Relaxed structures from a DFT study of these cases:
- Ni in place of one Si atom in the top plane of the Si-terminated tetragonal MoSi2(112) surface
- Ni in place of one Si atom 0.5 Å below the Si-terminated tetragonal MoSi2(112) surface
- Ni in place of one Si atom 2.5 Å below the Si-terminated tetragonal MoSi2(112) surface
- Ni in place of one Si atom 4.4 Å below the Si-terminated tetragonal MoSi2(112) surface

They can include metastable forms, forms that only their symmetry keeps from distorting, and reference structures, such as a clean host or a free molecule. Many lattices were held, and may come from another functional. Learned potentials proposed many of the starting structures, and made any amorphous part.

A slab (20 Mo, 1 Ni and 47 Si atoms), relaxed in rev-vdW-DF2 with the first 20 atoms held:
68
Lattice="9.0932 0 0 -4.5466 9.0856 0 0 0 24" pbc="T T F"
Si 2.273 3.452 5.5
Si 6.82 3.452 5.5
Si -2.273 7.995 5.5
Si 2.273 7.995 5.5
Si 0 2.289 6.172
Si 4.546 2.289 6.172
Si 0 6.832 6.172
Si 4.546 6.832 6.172
Mo 2.273 1.168 6.82
Mo 6.82 1.168 6.82
Mo -2.273 5.711 6.82
Mo 2.273 5.711 6.82
Si 0 0.047 7.468
Si 4.546 0.047 7.468
Si 0 4.59 7.468
Si 4.546 4.59 7.468
Si 2.273 3.426 8.141
Si 6.82 3.426 8.141
Si -2.273 7.969 8.141
Si 2.273 7.969 8.141
Mo 0 2.295 8.79
Mo 4.548 2.293 8.79
Mo -0.003 6.834 8.789
Mo 4.549 6.835 8.792
Si 2.273 1.163 9.401
Si 6.82 1.161 9.403
Si -2.274 5.7 9.4
Si 2.273 5.701 9.404
Si -0.002 0.008 10.099
Si 4.548 0.007 10.094
Si 4.545 4.546 10.104
Si 0.004 4.55 10.112
Mo 6.815 3.42 10.748
Mo -2.28 7.965 10.743
Mo 2.278 7.965 10.737
Mo 2.275 3.42 10.754
Si 0.009 2.305 11.43
Si 4.547 2.306 11.435
Si 0.001 6.835 11.418
Si 4.541 6.837 11.434
Si 2.279 1.14 12.064
Si 6.812 1.138 12.076
Si -2.272 5.682 12.071
Si 2.269 5.681 12.09
Mo -0.01 0.022 12.711
Mo 4.56 0.002 12.692
Mo -0.006 4.558 12.712
Mo 4.543 4.561 12.727
Si 6.858 3.398 13.308
Si -2.298 7.943 13.308
Si 2.277 7.941 13.312
Si 2.306 3.403 13.378
Si -0.036 2.256 14.138
Si -0.019 6.856 14.115
Si 4.495 2.277 14.192
Si 4.543 6.815 14.19
Mo 2.298 1.034 14.574
Mo 6.807 1.11 14.637
Mo -2.295 5.656 14.618
Mo 2.257 5.71 14.643
Si 0.037 0.035 15.307
Si 4.556 0.018 15.312
Si 4.374 4.552 15.374
Si -0.073 4.829 15.426
Ni 1.476 3.254 15.511
Si 6.421 3.337 15.718
Si -2.152 7.884 15.786
Si 2.372 7.892 15.796

A slab (20 Mo, 1 Ni and 47 Si atoms), relaxed in rev-vdW-DF2 with the first 20 atoms held:
68
Lattice="9.0932 0 0 -4.5466 9.0856 0 0 0 24" pbc="T T F"
Si 2.273 3.452 5.5
Si 6.82 3.452 5.5
Si -2.273 7.995 5.5
Si 2.273 7.995 5.5
Si 0 2.289 6.172
Si 4.546 2.289 6.172
Si 0 6.832 6.172
Si 4.546 6.832 6.172
Mo 2.273 1.168 6.82
Mo 6.82 1.168 6.82
Mo -2.273 5.711 6.82
Mo 2.273 5.711 6.82
Si 0 0.047 7.468
Si 4.546 0.047 7.468
Si 0 4.59 7.468
Si 4.546 4.59 7.468
Si 2.273 3.426 8.141
Si 6.82 3.426 8.141
Si -2.273 7.969 8.141
Si 2.273 7.969 8.141
Mo 0 2.293 8.791
Mo 4.547 2.295 8.79
Mo -0.002 6.835 8.791
Mo 4.549 6.834 8.789
Si 2.273 1.163 9.401
Si 6.819 1.161 9.403
Si -2.274 5.7 9.4
Si 2.274 5.701 9.404
Si 0 0.006 10.094
Si 4.55 0.009 10.099
Si 0.003 4.546 10.104
Si 4.544 4.55 10.112
Mo 6.824 3.421 10.749
Mo -2.266 7.965 10.743
Mo 2.269 7.965 10.737
Mo 2.271 3.42 10.754
Si -0.002 2.306 11.435
Si 4.535 2.305 11.429
Si 0.005 6.837 11.432
Si 4.543 6.836 11.417
Si 2.268 1.141 12.063
Si 6.829 1.139 12.076
Si -2.274 5.682 12.071
Si 2.278 5.681 12.089
Mo 4.557 0.021 12.71
Mo 9.08 0.003 12.692
Mo 0.004 4.56 12.728
Mo 4.552 4.559 12.713
Si 6.779 3.4 13.309
Si -2.251 7.944 13.306
Si 2.266 7.942 13.312
Si 2.241 3.405 13.377
Si 4.579 2.255 14.137
Si 4.568 6.859 14.113
Si 0.055 2.28 14.195
Si 0.006 6.816 14.184
Mo 2.253 1.036 14.571
Mo 6.832 1.113 14.638
Mo -2.253 5.659 14.618
Mo 2.288 5.71 14.643
Si 0.009 0.021 15.308
Si 4.528 0.032 15.303
Si 0.169 4.563 15.376
Si 4.621 4.833 15.422
Ni 3.072 3.26 15.515
Si 7.226 3.338 15.719
Si -2.315 7.889 15.79
Si 2.239 7.894 15.799

A slab (20 Mo, 1 Ni and 47 Si atoms), relaxed in rev-vdW-DF2 with the first 20 atoms held:
68
Lattice="9.0932 0 0 -4.5466 9.0856 0 0 0 24" pbc="T T F"
Si 2.273 3.452 5.5
Si 6.82 3.452 5.5
Si -2.273 7.995 5.5
Si 2.273 7.995 5.5
Si 0 2.289 6.172
Si 4.546 2.289 6.172
Si 0 6.832 6.172
Si 4.546 6.832 6.172
Mo 2.273 1.168 6.82
Mo 6.82 1.168 6.82
Mo -2.273 5.711 6.82
Mo 2.273 5.711 6.82
Si 0 0.047 7.468
Si 4.546 0.047 7.468
Si 0 4.59 7.468
Si 4.546 4.59 7.468
Si 2.273 3.426 8.141
Si 6.82 3.426 8.141
Si -2.273 7.969 8.141
Si 2.273 7.969 8.141
Mo 0 2.293 8.79
Mo 4.547 2.291 8.792
Mo 0 6.836 8.788
Mo 4.547 6.836 8.788
Si 2.273 1.159 9.405
Si 6.819 1.159 9.404
Si -2.272 5.702 9.402
Si 2.272 5.701 9.402
Si 0 0.007 10.102
Si 4.547 0 10.104
Si 4.547 4.545 10.098
Si 0.001 4.552 10.114
Mo 2.27 3.417 10.74
Mo 6.824 3.417 10.74
Mo -2.277 7.962 10.739
Mo 2.276 7.962 10.737
Si -0.001 2.312 11.444
Si 4.546 2.292 11.443
Si 4.547 6.842 11.433
Si 0 6.838 11.455
Si 2.271 1.136 12.083
Si 6.821 1.137 12.081
Si -2.265 5.679 12.065
Si 2.266 5.678 12.065
Mo -0.001 0.019 12.708
Mo 4.546 0.002 12.713
Mo 0 4.56 12.725
Mo 4.546 4.557 12.686
Si 2.333 3.402 13.307
Si 6.761 3.402 13.307
Si -2.246 7.923 13.297
Si 2.257 7.925 13.293
Si -0.003 2.323 14.171
Si 4.54 6.822 14.174
Si 4.546 2.296 14.301
Si -0.004 6.706 14.318
Mo 2.268 1.101 14.622
Mo 6.823 1.102 14.62
Mo -2.337 5.645 14.6
Mo 2.338 5.647 14.602
Si -0.019 0.052 15.297
Si 4.545 4.549 15.311
Si -0.019 9.078 15.286
Ni -0.004 4.592 15.481
Si 1.85 3.357 15.701
Si 7.231 3.36 15.707
Si -2.445 7.861 15.731
Si 2.294 7.867 15.731

A slab (20 Mo, 1 Ni and 47 Si atoms), relaxed in rev-vdW-DF2 with the first 20 atoms held:
68
Lattice="9.0932 0 0 -4.5466 9.0856 0 0 0 24" pbc="T T F"
Si 2.273 3.452 5.5
Si 6.82 3.452 5.5
Si -2.273 7.995 5.5
Si 2.273 7.995 5.5
Si 0 2.289 6.172
Si 4.546 2.289 6.172
Si 0 6.832 6.172
Si 4.546 6.832 6.172
Mo 2.273 1.168 6.82
Mo 6.82 1.168 6.82
Mo -2.273 5.711 6.82
Mo 2.273 5.711 6.82
Si 0 0.047 7.468
Si 4.546 0.047 7.468
Si 0 4.59 7.468
Si 4.546 4.59 7.468
Si 2.273 3.426 8.141
Si 6.82 3.426 8.141
Si -2.273 7.969 8.141
Si 2.273 7.969 8.141
Mo 0.002 2.293 8.789
Mo 4.546 2.295 8.79
Mo -0.003 6.836 8.781
Mo 4.551 6.836 8.789
Si 2.272 1.164 9.406
Si 6.822 1.161 9.405
Si -2.277 5.701 9.399
Si 2.277 5.699 9.403
Si 0 0.005 10.101
Si 4.549 0.018 10.093
Si 0.003 4.54 10.104
Si 4.545 4.548 10.104
Mo 6.828 3.418 10.738
Mo -2.273 7.972 10.748
Mo 2.274 7.962 10.735
Mo 2.266 3.42 10.764
Si 0.006 2.291 11.438
Si 4.537 2.317 11.447
Si 0.005 6.832 11.359
Si 4.541 6.84 11.436
Si 6.82 1.137 12.078
Si 2.28 1.151 12.084
Si -2.277 5.689 12.074
Si 2.276 5.666 12.081
Mo 4.558 0.007 12.69
Mo 9.085 0.001 12.722
Mo -0.009 4.559 12.716
Mo 4.558 4.569 12.698
Si 6.775 3.4 13.29
Si 2.289 7.93 13.318
Si -2.281 7.96 13.337
Si 2.287 3.414 13.474
Si -0.013 6.802 13.88
Si 0.05 2.293 14.204
Si 4.533 2.321 14.22
Si 4.565 6.803 14.204
Mo 2.285 1.064 14.598
Mo 6.815 1.105 14.625
Mo -2.261 5.672 14.633
Mo 2.277 5.695 14.639
Si 0.009 0.042 15.299
Si 4.558 0.08 15.308
Si 4.515 4.571 15.337
Si 0.094 4.636 15.399
Si 7.148 3.328 15.696
Si -2.094 7.868 15.832
Si 2.148 7.889 15.807
Ni 0.039 6.929 16.084

A slab (20 Mo, 1 Ni and 47 Si atoms), relaxed in rev-vdW-DF2 with the first 20 atoms held:
68
Lattice="9.0932 0 0 -4.5466 9.0856 0 0 0 24" pbc="T T F"
Si 2.273 3.452 5.5
Si 6.82 3.452 5.5
Si -2.273 7.995 5.5
Si 2.273 7.995 5.5
Si 0 2.289 6.172
Si 4.546 2.289 6.172
Si 0 6.832 6.172
Si 4.546 6.832 6.172
Mo 2.273 1.168 6.82
Mo 6.82 1.168 6.82
Mo -2.273 5.711 6.82
Mo 2.273 5.711 6.82
Si 0 0.047 7.468
Si 4.546 0.047 7.468
Si 0 4.59 7.468
Si 4.546 4.59 7.468
Si 2.273 3.426 8.141
Si 6.82 3.426 8.141
Si -2.273 7.969 8.141
Si 2.273 7.969 8.141
Mo 0.001 2.293 8.787
Mo 4.546 2.293 8.785
Mo 0.007 6.836 8.786
Mo 4.54 6.835 8.784
Si 2.274 1.155 9.41
Si 6.82 1.165 9.407
Si -2.274 5.703 9.416
Si 2.274 5.7 9.406
Si 0.004 0.005 10.103
Si 4.545 0.007 10.101
Si -0.002 4.553 10.105
Si 4.549 4.553 10.104
Mo 2.271 3.409 10.737
Mo 6.82 3.427 10.742
Mo -2.273 7.955 10.704
Mo 2.273 7.967 10.743
Si 0.008 2.292 11.425
Si 4.542 2.295 11.423
Si -0.026 6.856 11.44
Si 4.582 6.853 11.442
Si 2.279 1.041 12.119
Si 6.814 1.15 12.069
Si 2.271 5.679 12.062
Si -2.276 5.762 12.173
Mo 4.572 0.032 12.71
Mo 9.076 0.025 12.719
Mo 0.003 4.543 12.715
Mo 4.536 4.548 12.71
Si 2.279 3.381 13.277
Si 6.82 3.397 13.294
Si 2.299 7.932 13.291
Ni -2.269 7.865 13.4
Si -0.118 6.813 14.108
Si 4.583 6.811 14.139
Si -0.033 2.281 14.185
Si 4.524 2.289 14.193
Mo 2.265 1.142 14.637
Mo 6.81 1.1 14.626
Mo 2.26 5.653 14.614
Mo -2.291 5.542 14.717
Si 4.422 0.038 15.3
Si 8.991 0.029 15.318
Si -0.042 4.587 15.317
Si 4.454 4.571 15.308
Si 2.035 3.327 15.731
Si 1.86 7.842 15.71
Si -2.634 7.856 15.657
Si 6.572 3.277 15.76

A slab (20 Mo, 1 Ni and 47 Si atoms), relaxed in rev-vdW-DF2 with the first 20 atoms held:
68
Lattice="9.0932 0 0 -4.5466 9.0856 0 0 0 24" pbc="T T F"
Si 2.273 3.452 5.5
Si 6.82 3.452 5.5
Si -2.273 7.995 5.5
Si 2.273 7.995 5.5
Si 0 2.289 6.172
Si 4.546 2.289 6.172
Si 0 6.832 6.172
Si 4.546 6.832 6.172
Mo 2.273 1.168 6.82
Mo 6.82 1.168 6.82
Mo -2.273 5.711 6.82
Mo 2.273 5.711 6.82
Si 0 0.047 7.468
Si 4.546 0.047 7.468
Si 0 4.59 7.468
Si 4.546 4.59 7.468
Si 2.273 3.426 8.141
Si 6.82 3.426 8.141
Si -2.273 7.969 8.141
Si 2.273 7.969 8.141
Mo -0.001 2.297 8.739
Mo 4.548 2.294 8.774
Mo 0 6.831 8.782
Mo 4.547 6.842 8.779
Si 2.255 1.17 9.413
Si 6.839 1.169 9.413
Si -2.262 5.698 9.402
Si 2.264 5.698 9.402
Si 4.548 0.008 10.101
Si 4.547 4.556 10.091
Si 0.001 0.108 10.187
Si 0.001 4.437 10.161
Mo 2.315 3.432 10.723
Mo 6.779 3.431 10.726
Mo -2.269 7.956 10.732
Mo 2.268 7.956 10.731
Si 4.55 2.275 11.428
Si 0.003 6.835 11.414
Si 4.548 6.83 11.404
Ni 0.007 2.234 11.482
Si 2.155 1.162 12.052
Si 6.939 1.161 12.051
Si -2.275 5.68 12.066
Si 2.273 5.682 12.067
Mo 4.545 0.006 12.718
Mo 4.544 4.542 12.711
Mo -0.002 4.601 12.738
Mo 4.541 8.993 12.78
Si 2.286 3.392 13.26
Si 6.842 3.39 13.264
Si -2.236 7.941 13.276
Si 2.258 7.94 13.286
Si -0.03 2.23 13.943
Si 4.52 2.263 14.156
Si -0.025 6.822 14.192
Si 4.512 6.794 14.157
Mo 2.28 1.092 14.625
Mo 6.806 1.097 14.633
Mo -2.279 5.639 14.63
Mo 2.263 5.64 14.632
Si 4.481 0.036 15.331
Si -0.091 4.594 15.329
Si 4.461 4.568 15.322
Si 9.024 0.101 15.365
Si 1.864 3.281 15.68
Si 6.541 3.313 15.711
Si -2.61 7.846 15.701
Si 2.017 7.845 15.732
